Relaxed crystal structures

LiAg2NbSe4 (P-42m), relaxed in r2SCAN:
{"group": "P-42m", "cell": {"a": 6.128, "c": 6.365}, "sites": [["Li", "1a", 0, 0, 0], ["Ag", "2f", 0.5, 0, 0.5], ["Nb", "1c", 0, 0, 0.5], ["Se", "4n", 0.224, 0.224, 0.2655]]}

AgZn2BS4 (I-4), relaxed in r2SCAN:
{"group": "I-4", "cell": {"a": 5.21, "c": 10.627}, "sites": [["Zn", "2a", 0, 0, 0], ["Ag", "2c", 0, 0.5, 0.25], ["B", "2b", 0, 0, 0.5], ["Zn", "2d", 0, 0.5, 0.75], ["S", "8g", 0.2972, 0.2719, 0.1066]]}
